Relaxed structures from a DFT study of the Nb adatom on Si-terminated C40 NbSi2(10-11)

They can include metastable forms and reference structures, such as a clean host or a free molecule. Learned potentials proposed many of the starting structures, and made any amorphous part.

The clean face (7 Nb and 17 Si atoms), relaxed in r2SCAN with the first 11 atoms held:
24
Lattice="4.7942 0 0 2.3971 7.782 0 0 0 24" pbc="T T F"
Nb 1.199 2.395 6.5
Si 3.654 7.565 6.529
Si 4.794 4.656 7.028
Si 5.934 6.863 7.642
Si 3.537 1.639 7.699
Si 2.397 3.845 8.313
Si 1.257 0.936 8.812
Nb 3.596 6.106 8.841
Nb 4.794 3.143 9.426
Nb 3.596 0.18 10.012
Si 6.051 5.35 10.04
Si 2.395 2.449 10.508
Si 3.551 4.654 11.156
Si 3.532 7.188 11.237
Si 4.767 1.627 11.852
Nb 1.23 3.865 12.321
Si 6.019 6.503 12.42
Nb 2.369 0.985 12.956
Si 3.647 3.206 13.43
Nb 3.613 5.755 13.507
Si 4.78 0.232 14.061
Si 6.03 5.2 14.654
Si 1.149 2.656 14.765
Si 3.574 1.835 15.418

A slab (21 Nb and 51 Si atoms), relaxed in r2SCAN with the first 33 atoms held:
72
Lattice="7.1914 7.782 0 -7.1914 7.782 0 0 0 24" pbc="T T F"
Nb 1.199 2.395 6.5
Si -5.934 7.565 6.529
Si -1.14 7.565 6.529
Si 3.654 7.565 6.529
Nb -1.198 10.177 6.5
Nb 3.596 10.177 6.5
Si 0 4.656 7.028
Si -2.397 12.438 7.028
Si 2.397 12.438 7.028
Si -3.654 6.863 7.642
Si 1.14 6.863 7.642
Si 5.934 6.863 7.642
Si -1.257 1.638 7.699
Si -3.654 9.42 7.699
Si 1.14 9.421 7.699
Si -2.397 3.845 8.313
Si 2.397 3.845 8.313
Si 0 11.627 8.313
Nb -1.198 6.106 8.841
Nb 3.596 6.106 8.841
Si -5.934 8.718 8.812
Si -1.14 8.718 8.812
Si 3.654 8.718 8.812
Nb 1.199 13.888 8.841
Nb 0 3.143 9.426
Nb -2.397 10.925 9.426
Nb 2.397 10.925 9.426
Si -3.537 5.35 10.04
Si 1.257 5.35 10.04
Nb -3.596 7.962 10.012
Nb 1.199 7.962 10.012
Nb 5.993 7.962 10.012
Si -1.14 13.132 10.04
Si -4.796 10.23 10.508
Si -0.002 10.23 10.508
Si 4.792 10.23 10.508
Si -1.244 4.654 11.155
Si 3.55 4.654 11.155
Si -6.058 7.187 11.239
Si -1.264 7.187 11.239
Si 3.53 7.188 11.239
Si 1.153 12.436 11.155
Si -0.028 1.627 11.853
Si -2.425 9.409 11.853
Si 2.37 9.409 11.853
Nb -3.564 3.864 12.321
Nb 1.23 3.864 12.321
Nb -1.167 11.646 12.321
Si -3.571 6.504 12.419
Si 1.224 6.504 12.419
Si -1.174 14.286 12.419
Nb -4.822 8.768 12.957
Nb -0.028 8.768 12.957
Nb 4.766 8.768 12.957
Si -1.146 3.205 13.431
Si -3.543 10.987 13.431
Si 1.251 10.988 13.431
Nb -1.183 5.754 13.506
Nb 3.611 5.754 13.506
Nb 1.214 13.536 13.506
Si -0.015 0.232 14.06
Si -2.412 8.014 14.06
Si 2.382 8.014 14.06
Si -3.56 5.202 14.653
Si 1.234 5.202 14.653
Si -1.163 12.984 14.653
Si 1.149 2.654 14.763
Si -1.248 10.436 14.763
Si 3.546 10.436 14.763
Si -1.223 1.837 15.419
Si -3.62 9.619 15.419
Si 1.174 9.619 15.419

A slab (22 Nb and 51 Si atoms), relaxed in r2SCAN with the first 33 atoms held:
73
Lattice="7.1914 7.782 0 -7.1914 7.782 0 0 0 24" pbc="T T F"
Nb 1.199 2.395 6.5
Si -5.934 7.565 6.529
Si -1.14 7.565 6.529
Si 3.654 7.565 6.529
Nb -1.198 10.177 6.5
Nb 3.596 10.177 6.5
Si 0 4.656 7.028
Si -2.397 12.438 7.028
Si 2.397 12.438 7.028
Si -3.654 6.863 7.642
Si 1.14 6.863 7.642
Si 5.934 6.863 7.642
Si -1.257 1.638 7.699
Si -3.654 9.42 7.699
Si 1.14 9.421 7.699
Si -2.397 3.845 8.313
Si 2.397 3.845 8.313
Si 0 11.627 8.313
Nb -1.198 6.106 8.841
Nb 3.596 6.106 8.841
Si -5.934 8.718 8.812
Si -1.14 8.718 8.812
Si 3.654 8.718 8.812
Nb 1.199 13.888 8.841
Nb 0 3.143 9.426
Nb -2.397 10.925 9.426
Nb 2.397 10.925 9.426
Si -3.537 5.35 10.04
Si 1.257 5.35 10.04
Nb -3.596 7.962 10.012
Nb 1.199 7.962 10.012
Nb 5.993 7.962 10.012
Si -1.14 13.132 10.04
Si -4.793 10.228 10.496
Si 0.007 10.23 10.508
Si 4.788 10.238 10.52
Si -1.238 4.648 11.164
Si 3.545 4.654 11.156
Si -6.052 7.191 11.237
Si -1.261 7.177 11.214
Si 3.548 7.192 11.249
Si 1.157 12.446 11.166
Si -0.039 1.651 11.834
Si -2.384 9.419 11.803
Si 2.382 9.399 11.848
Nb -3.583 3.882 12.345
Nb 1.236 3.854 12.335
Nb -1.181 11.68 12.331
Si -3.531 6.5 12.387
Si 1.258 6.485 12.414
Si 6.012 6.547 12.39
Nb -4.802 8.741 12.898
Nb -0.002 8.727 12.912
Nb 4.751 8.802 12.995
Si -3.523 10.927 13.391
Si 1.208 10.96 13.438
Si -1.119 3.217 13.502
Nb 3.628 5.722 13.527
Nb -1.162 5.769 13.488
Nb 1.218 13.564 13.558
Si -2.314 8.145 13.964
Si -0.011 0.287 14.058
Si 2.404 7.965 14.061
Si -1.209 13.259 14.618
Si 1.121 2.593 14.745
Si -3.377 5.05 14.725
Si 1.225 5.181 14.659
Si 3.388 10.422 14.771
Nb -1.252 10.661 14.87
Si -4.618 7.19 15.243
Si 1.135 9.538 15.398
Si -1.175 1.81 15.504
Si -3.757 9.447 15.48

A slab (22 Nb and 51 Si atoms), relaxed in r2SCAN with the first 33 atoms held:
73
Lattice="7.1914 7.782 0 -7.1914 7.782 0 0 0 24" pbc="T T F"
Nb 1.199 2.395 6.5
Si -5.934 7.565 6.529
Si -1.14 7.565 6.529
Si 3.654 7.565 6.529
Nb -1.198 10.177 6.5
Nb 3.596 10.177 6.5
Si 0 4.656 7.028
Si -2.397 12.438 7.028
Si 2.397 12.438 7.028
Si -3.654 6.863 7.642
Si 1.14 6.863 7.642
Si 5.934 6.863 7.642
Si -1.257 1.638 7.699
Si -3.654 9.42 7.699
Si 1.14 9.421 7.699
Si -2.397 3.845 8.313
Si 2.397 3.845 8.313
Si 0 11.627 8.313
Nb -1.198 6.106 8.841
Nb 3.596 6.106 8.841
Si -5.934 8.718 8.812
Si -1.14 8.718 8.812
Si 3.654 8.718 8.812
Nb 1.199 13.888 8.841
Nb 0 3.143 9.426
Nb -2.397 10.925 9.426
Nb 2.397 10.925 9.426
Si -3.537 5.35 10.04
Si 1.257 5.35 10.04
Nb -3.596 7.962 10.012
Nb 1.199 7.962 10.012
Nb 5.993 7.962 10.012
Si -1.14 13.132 10.04
Si -4.787 10.232 10.506
Si -0.006 10.233 10.52
Si 4.798 10.24 10.489
Si -1.243 4.654 11.155
Si 3.537 4.661 11.159
Si -6.038 7.197 11.222
Si -1.27 7.168 11.224
Si 3.546 7.182 11.239
Si 1.162 12.449 11.153
Si -0.013 1.652 11.809
Si -2.373 9.411 11.818
Si 2.372 9.412 11.815
Nb 3.604 11.645 12.321
Nb 1.237 3.846 12.35
Si -3.561 6.494 12.423
Si 1.251 6.476 12.431
Nb -1.17 11.7 12.368
Si -1.136 14.319 12.351
Nb -0.011 8.713 12.921
Nb -4.793 8.755 12.931
Nb 4.779 8.785 12.905
Si -1.186 3.224 13.4
Si -3.473 10.933 13.4
Si 1.227 10.949 13.423
Nb -1.165 5.754 13.511
Nb 1.222 13.53 13.504
Nb 3.627 5.764 13.56
Si 0.04 0.27 13.996
Si 2.412 8.023 14
Si -2.346 8.1 13.999
Si 1.219 5.112 14.702
Si -3.519 5.225 14.656
Si 3.456 10.449 14.728
Si -1.076 13.208 14.729
Si 1.321 2.59 14.795
Nb -1.164 10.681 14.93
Si 4.748 7.414 15.246
Si -3.554 9.602 15.412
Si 1.227 9.552 15.41
Si -1.412 1.765 15.457

A slab (22 Nb and 51 Si atoms), relaxed in r2SCAN with the first 33 atoms held:
73
Lattice="7.1914 7.782 0 -7.1914 7.782 0 0 0 24" pbc="T T F"
Nb 1.199 2.395 6.5
Si -5.934 7.565 6.529
Si -1.14 7.565 6.529
Si 3.654 7.565 6.529
Nb -1.198 10.177 6.5
Nb 3.596 10.177 6.5
Si 0 4.656 7.028
Si -2.397 12.438 7.028
Si 2.397 12.438 7.028
Si -3.654 6.863 7.642
Si 1.14 6.863 7.642
Si 5.934 6.863 7.642
Si -1.257 1.638 7.699
Si -3.654 9.42 7.699
Si 1.14 9.421 7.699
Si -2.397 3.845 8.313
Si 2.397 3.845 8.313
Si 0 11.627 8.313
Nb -1.198 6.106 8.841
Nb 3.596 6.106 8.841
Si -5.934 8.718 8.812
Si -1.14 8.718 8.812
Si 3.654 8.718 8.812
Nb 1.199 13.888 8.841
Nb 0 3.143 9.426
Nb -2.397 10.925 9.426
Nb 2.397 10.925 9.426
Si -3.537 5.35 10.04
Si 1.257 5.35 10.04
Nb -3.596 7.962 10.012
Nb 1.199 7.962 10.012
Nb 5.993 7.962 10.012
Si -1.14 13.132 10.04
Si -4.795 10.227 10.499
Si -0.016 10.24 10.534
Si 4.792 10.227 10.501
Si -1.255 4.648 11.144
Si 3.536 4.657 11.146
Si -6.06 7.186 11.214
Si -1.245 7.178 11.237
Si 3.534 7.2 11.214
Si 1.143 12.426 11.161
Si -0.028 1.631 11.832
Si -2.394 9.396 11.86
Si 2.366 9.415 11.855
Nb -3.563 3.863 12.313
Nb 1.203 3.872 12.297
Si -3.528 6.502 12.399
Si 1.233 6.487 12.439
Nb -1.189 11.669 12.425
Si -1.162 14.291 12.367
Nb -4.839 8.725 12.938
Nb 4.769 8.761 12.925
Nb -0.012 8.753 12.967
Si -3.628 10.958 13.338
Si -1.152 3.186 13.428
Nb -1.156 5.729 13.497
Nb 3.634 5.732 13.508
Si 1.279 11.001 13.518
Nb 1.27 13.567 13.475
Si -0.048 0.214 14.026
Si 2.424 8.005 14.021
Si -2.37 7.959 14.052
Si 1.086 2.627 14.713
Si 1.298 5.101 14.701
Si -3.538 5.16 14.658
Si 3.605 10.422 14.739
Si -0.882 13.118 14.738
Si -0.969 10.255 14.862
Si -3.793 9.496 15.323
Si -1.205 1.809 15.444
Si 1.339 9.544 15.504
Nb -2.758 11.794 15.549

A slab (22 Nb and 51 Si atoms), relaxed in r2SCAN with the first 33 atoms held:
73
Lattice="7.1914 7.782 0 -7.1914 7.782 0 0 0 24" pbc="T T F"
Nb 1.199 2.395 6.5
Si -5.934 7.565 6.529
Si -1.14 7.565 6.529
Si 3.654 7.565 6.529
Nb -1.198 10.177 6.5
Nb 3.596 10.177 6.5
Si 0 4.656 7.028
Si -2.397 12.438 7.028
Si 2.397 12.438 7.028
Si -3.654 6.863 7.642
Si 1.14 6.863 7.642
Si 5.934 6.863 7.642
Si -1.257 1.638 7.699
Si -3.654 9.42 7.699
Si 1.14 9.421 7.699
Si -2.397 3.845 8.313
Si 2.397 3.845 8.313
Si 0 11.627 8.313
Nb -1.198 6.106 8.841
Nb 3.596 6.106 8.841
Si -5.934 8.718 8.812
Si -1.14 8.718 8.812
Si 3.654 8.718 8.812
Nb 1.199 13.888 8.841
Nb 0 3.143 9.426
Nb -2.397 10.925 9.426
Nb 2.397 10.925 9.426
Si -3.537 5.35 10.04
Si 1.257 5.35 10.04
Nb -3.596 7.962 10.012
Nb 1.199 7.962 10.012
Nb 5.993 7.962 10.012
Si -1.14 13.132 10.04
Si -4.796 10.229 10.513
Si 0.005 10.225 10.509
Si 4.8 10.237 10.506
Si 3.544 4.665 11.145
Si -1.252 4.645 11.167
Si -6.039 7.19 11.244
Si -1.266 7.166 11.239
Si 3.547 7.193 11.224
Si 1.155 12.435 11.157
Si 0.004 1.64 11.815
Si -2.392 9.405 11.814
Si 2.384 9.405 11.841
Nb 1.241 3.878 12.345
Si 6.033 6.534 12.337
Nb 3.606 11.631 12.335
Nb -1.197 11.691 12.309
Si 1.285 6.503 12.386
Si -3.575 6.503 12.457
Nb -0.002 8.721 12.912
Nb 4.801 8.783 12.909
Nb -4.823 8.78 12.986
Si -1.105 3.187 13.446
Si -3.471 10.95 13.397
Si 1.175 10.963 13.409
Nb -1.21 5.768 13.546
Nb 3.625 5.755 13.494
Nb 1.2 13.481 13.543
Si 2.511 8.075 14.032
Si -2.352 8.159 14.047
Si -0.009 0.207 14.052
Si -1.213 13.357 14.606
Si -3.602 5.126 14.694
Si 1.365 5.101 14.693
Si 1.112 2.671 14.777
Si 3.885 10.417 14.798
Nb -1.097 10.736 14.861
Si -0.075 7.207 15.267
Si -3.546 9.677 15.434
Si -1.11 1.766 15.52
Si 1.032 9.26 15.516

A slab (22 Nb and 51 Si atoms), relaxed in r2SCAN with the first 33 atoms held:
73
Lattice="7.1914 7.782 0 -7.1914 7.782 0 0 0 24" pbc="T T F"
Nb 1.199 2.395 6.5
Si -5.934 7.565 6.529
Si -1.14 7.565 6.529
Si 3.654 7.565 6.529
Nb -1.198 10.177 6.5
Nb 3.596 10.177 6.5
Si 0 4.656 7.028
Si -2.397 12.438 7.028
Si 2.397 12.438 7.028
Si -3.654 6.863 7.642
Si 1.14 6.863 7.642
Si 5.934 6.863 7.642
Si -1.257 1.638 7.699
Si -3.654 9.42 7.699
Si 1.14 9.421 7.699
Si -2.397 3.845 8.313
Si 2.397 3.845 8.313
Si 0 11.627 8.313
Nb -1.198 6.106 8.841
Nb 3.596 6.106 8.841
Si -5.934 8.718 8.812
Si -1.14 8.718 8.812
Si 3.654 8.718 8.812
Nb 1.199 13.888 8.841
Nb 0 3.143 9.426
Nb -2.397 10.925 9.426
Nb 2.397 10.925 9.426
Si -3.537 5.35 10.04
Si 1.257 5.35 10.04
Nb -3.596 7.962 10.012
Nb 1.199 7.962 10.012
Nb 5.993 7.962 10.012
Si -1.14 13.132 10.04
Si -4.791 10.226 10.502
Si -0.002 10.23 10.521
Si 4.792 10.23 10.508
Si -1.242 4.653 11.157
Si 3.546 4.653 11.15
Si -6.056 7.207 11.216
Si -1.263 7.178 11.232
Si 3.546 7.182 11.242
Si 1.155 12.449 11.162
Si -0.026 1.646 11.832
Si -2.386 9.398 11.833
Si 2.384 9.389 11.83
Nb 1.241 3.854 12.326
Nb 3.609 11.641 12.331
Nb -1.191 11.677 12.337
Si -3.55 6.504 12.426
Si 1.241 6.479 12.424
Si -1.143 14.316 12.372
Nb -4.825 8.748 12.942
Nb 4.773 8.788 12.94
Nb -0.011 8.727 12.96
Si -3.51 10.929 13.379
Si 1.201 10.99 13.418
Si -1.132 3.215 13.452
Nb 3.638 5.729 13.513
Nb -1.166 5.76 13.503
Nb 1.251 13.558 13.535
Si 2.451 7.975 14.014
Si -2.377 8.086 14.009
Si -0.029 0.258 14.054
Si -1.195 13.223 14.629
Si -3.483 5.122 14.668
Si 1.232 5.16 14.664
Si 1.123 2.631 14.753
Si 3.543 10.391 14.755
Nb -1.275 10.545 14.962
Si 1.178 9.533 15.364
Si -3.701 9.591 15.375
Si -1.22 1.827 15.454
Si 0.699 12.125 15.704

A slab (22 Nb and 51 Si atoms), relaxed in r2SCAN with the first 33 atoms held:
73
Lattice="7.1914 7.782 0 -7.1914 7.782 0 0 0 24" pbc="T T F"
Nb 1.199 2.395 6.5
Si -5.934 7.565 6.529
Si -1.14 7.565 6.529
Si 3.654 7.565 6.529
Nb -1.198 10.177 6.5
Nb 3.596 10.177 6.5
Si 0 4.656 7.028
Si -2.397 12.438 7.028
Si 2.397 12.438 7.028
Si -3.654 6.863 7.642
Si 1.14 6.863 7.642
Si 5.934 6.863 7.642
Si -1.257 1.638 7.699
Si -3.654 9.42 7.699
Si 1.14 9.421 7.699
Si -2.397 3.845 8.313
Si 2.397 3.845 8.313
Si 0 11.627 8.313
Nb -1.198 6.106 8.841
Nb 3.596 6.106 8.841
Si -5.934 8.718 8.812
Si -1.14 8.718 8.812
Si 3.654 8.718 8.812
Nb 1.199 13.888 8.841
Nb 0 3.143 9.426
Nb -2.397 10.925 9.426
Nb 2.397 10.925 9.426
Si -3.537 5.35 10.04
Si 1.257 5.35 10.04
Nb -3.596 7.962 10.012
Nb 1.199 7.962 10.012
Nb 5.993 7.962 10.012
Si -1.14 13.132 10.04
Si -4.789 10.227 10.514
Si 0.004 10.231 10.512
Si 4.796 10.237 10.502
Si 3.542 4.665 11.146
Si -1.239 4.654 11.157
Si -6.05 7.189 11.249
Si -1.279 7.172 11.222
Si 3.547 7.201 11.214
Si 1.17 12.444 11.168
Si -0.015 1.638 11.837
Si -2.38 9.406 11.82
Si 2.383 9.401 11.84
Nb 1.239 3.87 12.32
Nb 3.625 11.638 12.335
Nb -1.156 11.659 12.348
Si -3.586 6.5 12.446
Si 1.232 6.49 12.414
Si 5.996 6.513 12.383
Nb 0.005 8.719 12.913
Nb 4.784 8.789 12.918
Nb -4.812 8.771 12.977
Si -1.136 3.215 13.429
Si 1.249 10.949 13.438
Si -3.473 10.973 13.409
Nb 3.587 5.747 13.511
Nb -1.186 5.775 13.497
Nb 1.185 13.511 13.548
Si 2.458 7.999 14.011
Si -2.314 8.14 14.014
Si -0.033 0.229 14.054
Si -1.22 13.142 14.634
Si -3.551 5.175 14.67
Si 1.198 5.161 14.664
Si 1.086 2.688 14.755
Si 3.583 10.394 14.756
Nb -1.054 10.505 14.945
Si -1.224 1.826 15.44
Si 1.316 9.524 15.418
Si -3.617 9.597 15.409
Si -3.123 12.104 15.75

A slab (22 Nb and 51 Si atoms), relaxed in r2SCAN with the first 33 atoms held:
73
Lattice="7.1914 7.782 0 -7.1914 7.782 0 0 0 24" pbc="T T F"
Nb 1.199 2.395 6.5
Si -5.934 7.565 6.529
Si -1.14 7.565 6.529
Si 3.654 7.565 6.529
Nb -1.198 10.177 6.5
Nb 3.596 10.177 6.5
Si 0 4.656 7.028
Si -2.397 12.438 7.028
Si 2.397 12.438 7.028
Si -3.654 6.863 7.642
Si 1.14 6.863 7.642
Si 5.934 6.863 7.642
Si -1.257 1.638 7.699
Si -3.654 9.42 7.699
Si 1.14 9.421 7.699
Si -2.397 3.845 8.313
Si 2.397 3.845 8.313
Si 0 11.627 8.313
Nb -1.198 6.106 8.841
Nb 3.596 6.106 8.841
Si -5.934 8.718 8.812
Si -1.14 8.718 8.812
Si 3.654 8.718 8.812
Nb 1.199 13.888 8.841
Nb 0 3.143 9.426
Nb -2.397 10.925 9.426
Nb 2.397 10.925 9.426
Si -3.537 5.35 10.04
Si 1.257 5.35 10.04
Nb -3.596 7.962 10.012
Nb 1.199 7.962 10.012
Nb 5.993 7.962 10.012
Si -1.14 13.132 10.04
Si -4.803 10.238 10.537
Si 0.011 10.235 10.489
Si 4.795 10.227 10.505
Si -1.248 4.642 11.138
Si 3.542 4.652 11.149
Si 1.167 12.456 11.149
Si -1.252 7.17 11.219
Si 3.527 7.193 11.229
Si -6.048 7.214 11.262
Si -2.377 9.366 11.821
Si 2.383 9.426 11.811
Si -0.02 1.631 11.864
Nb -3.561 3.872 12.312
Nb -1.14 11.643 12.315
Nb 1.234 3.877 12.422
Si -3.605 6.527 12.418
Si 1.231 6.506 12.354
Si -1.177 14.288 12.404
Nb 0.009 8.767 12.889
Nb 4.751 8.771 12.935
Nb -4.834 8.81 13.075
Si -3.42 10.954 13.284
Si -1.189 3.194 13.433
Si 1.275 10.985 13.396
Nb 3.604 5.721 13.52
Nb -1.22 5.75 13.454
Nb 1.196 13.537 13.512
Si -2.305 7.969 14.021
Si 2.382 8.011 14.013
Si -0.06 0.208 14.065
Si -3.568 5.204 14.655
Si 1.063 5.456 14.657
Si -1.08 10.386 14.749
Si 3.492 10.477 14.748
Si -1.186 12.933 14.657
Si 0.7 2.543 14.846
Nb 2.709 3.76 15.427
Si 1.199 9.593 15.406
Si -1.452 1.66 15.454
Si -3.244 9.399 15.538

A slab (22 Nb and 51 Si atoms), relaxed in r2SCAN with the first 33 atoms held:
73
Lattice="7.1914 7.782 0 -7.1914 7.782 0 0 0 24" pbc="T T F"
Nb 1.199 2.395 6.5
Si -5.934 7.565 6.529
Si -1.14 7.565 6.529
Si 3.654 7.565 6.529
Nb -1.198 10.177 6.5
Nb 3.596 10.177 6.5
Si 0 4.656 7.028
Si -2.397 12.438 7.028
Si 2.397 12.438 7.028
Si -3.654 6.863 7.642
Si 1.14 6.863 7.642
Si 5.934 6.863 7.642
Si -1.257 1.638 7.699
Si -3.654 9.42 7.699
Si 1.14 9.421 7.699
Si -2.397 3.845 8.313
Si 2.397 3.845 8.313
Si 0 11.627 8.313
Nb -1.198 6.106 8.841
Nb 3.596 6.106 8.841
Si -5.934 8.718 8.812
Si -1.14 8.718 8.812
Si 3.654 8.718 8.812
Nb 1.199 13.888 8.841
Nb 0 3.143 9.426
Nb -2.397 10.925 9.426
Nb 2.397 10.925 9.426
Si -3.537 5.35 10.04
Si 1.257 5.35 10.04
Nb -3.596 7.962 10.012
Nb 1.199 7.962 10.012
Nb 5.993 7.962 10.012
Si -1.14 13.132 10.04
Si -4.79 10.238 10.503
Si 0.002 10.229 10.505
Si 4.794 10.24 10.499
Si -1.242 4.66 11.148
Si 3.551 4.655 11.149
Si -1.26 7.188 11.229
Si 3.541 7.192 11.236
Si 1.149 12.433 11.177
Si -6.076 7.184 11.251
Si -0.02 1.665 11.811
Si -2.391 9.405 11.826
Si 2.365 9.41 11.858
Nb -3.574 3.873 12.324
Nb 1.237 3.869 12.337
Nb -1.166 11.63 12.315
Si -3.599 6.489 12.395
Si 1.241 6.516 12.415
Si -1.167 14.268 12.396
Nb -4.785 8.791 12.88
Nb -0.021 8.755 12.961
Nb 4.783 8.789 12.951
Si -1.153 3.237 13.426
Si -3.507 10.966 13.449
Nb 3.642 5.744 13.501
Nb -1.192 5.768 13.487
Si 1.254 10.998 13.492
Nb 1.137 13.548 13.553
Si -2.445 7.961 14.032
Si 0.267 0.429 14.073
Si 2.421 7.998 14.094
Si -3.593 5.23 14.634
Si 1.212 5.224 14.647
Si -1.304 10.227 14.736
Si 3.483 10.458 14.729
Si 1.255 2.682 14.801
Si -1.073 12.538 14.804
Nb 5.516 7.138 15.065
Si -1.329 1.916 15.414
Si -3.627 9.527 15.444
Si 1.198 9.551 15.462

A slab (22 Nb and 51 Si atoms), relaxed in r2SCAN with the first 33 atoms held:
73
Lattice="7.1914 7.782 0 -7.1914 7.782 0 0 0 24" pbc="T T F"
Nb 1.199 2.395 6.5
Si -5.934 7.565 6.529
Si -1.14 7.565 6.529
Si 3.654 7.565 6.529
Nb -1.198 10.177 6.5
Nb 3.596 10.177 6.5
Si 0 4.656 7.028
Si -2.397 12.438 7.028
Si 2.397 12.438 7.028
Si -3.654 6.863 7.642
Si 1.14 6.863 7.642
Si 5.934 6.863 7.642
Si -1.257 1.638 7.699
Si -3.654 9.42 7.699
Si 1.14 9.421 7.699
Si -2.397 3.845 8.313
Si 2.397 3.845 8.313
Si 0 11.627 8.313
Nb -1.198 6.106 8.841
Nb 3.596 6.106 8.841
Si -5.934 8.718 8.812
Si -1.14 8.718 8.812
Si 3.654 8.718 8.812
Nb 1.199 13.888 8.841
Nb 0 3.143 9.426
Nb -2.397 10.925 9.426
Nb 2.397 10.925 9.426
Si -3.537 5.35 10.04
Si 1.257 5.35 10.04
Nb -3.596 7.962 10.012
Nb 1.199 7.962 10.012
Nb 5.993 7.962 10.012
Si -1.14 13.132 10.04
Si 0.008 10.242 10.505
Si 4.791 10.229 10.517
Si -4.811 10.268 10.507
Si -1.244 4.629 11.165
Si 3.537 4.674 11.169
Si -6.054 7.183 11.227
Si -1.246 7.175 11.232
Si 3.532 7.21 11.232
Si 1.159 12.445 11.183
Si -2.323 9.393 11.755
Si 2.357 9.437 11.833
Si 0.035 1.611 11.902
Si 1.223 6.535 12.277
Nb -1.188 11.66 12.33
Si -1.145 14.278 12.281
Nb -3.551 3.845 12.369
Nb 1.242 3.921 12.439
Si -3.573 6.452 12.381
Nb -4.696 8.732 12.767
Nb 4.731 8.749 12.955
Nb -0.013 8.801 12.952
Si -3.467 10.924 13.352
Nb -1.202 5.75 13.467
Si 1.228 11.051 13.495
Nb 1.147 13.611 13.539
Si -1.174 3.199 13.554
Nb 3.63 5.751 13.579
Si -2.363 7.971 13.945
Si 2.335 8.052 14.04
Si 6.26 7.302 14.544
Nb 0.652 1.644 14.581
Si -3.598 5.219 14.65
Si 1.132 5.887 14.637
Si -1.172 12.707 14.725
Si -1.348 10.283 14.776
Si 3.411 10.411 14.772
Si 2.205 3.833 15.051
Si -3.781 9.36 15.303
Si 1.165 9.604 15.493
Si 5.486 9.503 15.574

A slab (22 Nb and 51 Si atoms), relaxed in r2SCAN with the first 33 atoms held:
73
Lattice="7.1914 7.782 0 -7.1914 7.782 0 0 0 24" pbc="T T F"
Nb 1.199 2.395 6.5
Si -5.934 7.565 6.529
Si -1.14 7.565 6.529
Si 3.654 7.565 6.529
Nb -1.198 10.177 6.5
Nb 3.596 10.177 6.5
Si 0 4.656 7.028
Si -2.397 12.438 7.028
Si 2.397 12.438 7.028
Si -3.654 6.863 7.642
Si 1.14 6.863 7.642
Si 5.934 6.863 7.642
Si -1.257 1.638 7.699
Si -3.654 9.42 7.699
Si 1.14 9.421 7.699
Si -2.397 3.845 8.313
Si 2.397 3.845 8.313
Si 0 11.627 8.313
Nb -1.198 6.106 8.841
Nb 3.596 6.106 8.841
Si -5.934 8.718 8.812
Si -1.14 8.718 8.812
Si 3.654 8.718 8.812
Nb 1.199 13.888 8.841
Nb 0 3.143 9.426
Nb -2.397 10.925 9.426
Nb 2.397 10.925 9.426
Si -3.537 5.35 10.04
Si 1.257 5.35 10.04
Nb -3.596 7.962 10.012
Nb 1.199 7.962 10.012
Nb 5.993 7.962 10.012
Si -1.14 13.132 10.04
Si -4.791 10.234 10.504
Si -0.003 10.233 10.487
Si 4.78 10.252 10.525
Si 1.131 12.454 11.114
Si 3.548 4.637 11.158
Si -1.244 4.672 11.154
Si -6.037 7.185 11.222
Si -1.258 7.197 11.215
Si 3.541 7.158 11.232
Si 0.035 1.596 11.788
Si -2.436 9.428 11.831
Si 2.473 9.406 11.842
Nb 1.234 3.872 12.327
Si -3.547 6.506 12.294
Nb -1.202 11.639 12.317
Nb -3.563 3.926 12.437
Si 1.257 6.501 12.421
Si -1.182 14.267 12.396
Nb 4.819 8.715 12.909
Nb 0.023 8.765 12.851
Nb -4.828 8.738 12.995
Si 1.184 10.957 13.221
Si -1.076 3.142 13.312
Nb 3.613 5.72 13.51
Nb -1.163 5.756 13.53
Si -3.563 10.957 13.52
Nb 1.192 13.531 13.477
Si -0.008 0.2 13.991
Si 2.411 8.03 14.006
Si -2.136 8.171 14.034
Si 1.032 2.641 14.742
Si 1.285 5.143 14.682
Si -1.2 12.927 14.659
Si -1.138 10.382 14.788
Nb -3.673 6.358 14.867
Si -2.436 4.005 15.081
Si 2.384 11.71 15.074
Si -1.196 1.858 15.371
Si 1.148 9.595 15.437
Si -3.714 9.287 15.483

A slab (22 Nb and 51 Si atoms), relaxed in r2SCAN with the first 33 atoms held:
73
Lattice="7.1914 7.782 0 -7.1914 7.782 0 0 0 24" pbc="T T F"
Nb 1.199 2.395 6.5
Si -5.934 7.565 6.529
Si -1.14 7.565 6.529
Si 3.654 7.565 6.529
Nb -1.198 10.177 6.5
Nb 3.596 10.177 6.5
Si 0 4.656 7.028
Si -2.397 12.438 7.028
Si 2.397 12.438 7.028
Si -3.654 6.863 7.642
Si 1.14 6.863 7.642
Si 5.934 6.863 7.642
Si -1.257 1.638 7.699
Si -3.654 9.42 7.699
Si 1.14 9.421 7.699
Si -2.397 3.845 8.313
Si 2.397 3.845 8.313
Si 0 11.627 8.313
Nb -1.198 6.106 8.841
Nb 3.596 6.106 8.841
Si -5.934 8.718 8.812
Si -1.14 8.718 8.812
Si 3.654 8.718 8.812
Nb 1.199 13.888 8.841
Nb 0 3.143 9.426
Nb -2.397 10.925 9.426
Nb 2.397 10.925 9.426
Si -3.537 5.35 10.04
Si 1.257 5.35 10.04
Nb -3.596 7.962 10.012
Nb 1.199 7.962 10.012
Nb 5.993 7.962 10.012
Si -1.14 13.132 10.04
Si -4.803 10.238 10.537
Si 0.011 10.235 10.489
Si 4.795 10.227 10.505
Si -1.248 4.642 11.138
Si 3.542 4.652 11.149
Si 1.167 12.456 11.149
Si -1.253 7.17 11.219
Si 3.527 7.193 11.229
Si -6.048 7.214 11.262
Si -2.377 9.366 11.821
Si 2.383 9.426 11.811
Si -0.02 1.63 11.863
Nb -3.561 3.872 12.312
Nb -1.141 11.643 12.314
Nb 1.233 3.877 12.422
Si -3.605 6.527 12.418
Si 1.231 6.506 12.354
Si -1.177 14.288 12.404
Nb 0.009 8.767 12.889
Nb 4.751 8.771 12.935
Nb -4.834 8.81 13.074
Si -3.421 10.954 13.283
Si -1.189 3.194 13.432
Si 1.274 10.984 13.397
Nb 3.604 5.721 13.52
Nb -1.219 5.75 13.454
Nb 1.195 13.536 13.512
Si -2.305 7.968 14.022
Si 2.382 8.011 14.012
Si -0.06 0.208 14.065
Si -3.568 5.204 14.655
Si 1.064 5.457 14.657
Si -1.082 10.386 14.749
Si 3.491 10.477 14.749
Si -1.187 12.932 14.657
Si 0.699 2.543 14.847
Nb 2.708 3.759 15.427
Si 1.198 9.592 15.407
Si -1.452 1.66 15.454
Si -3.245 9.399 15.538
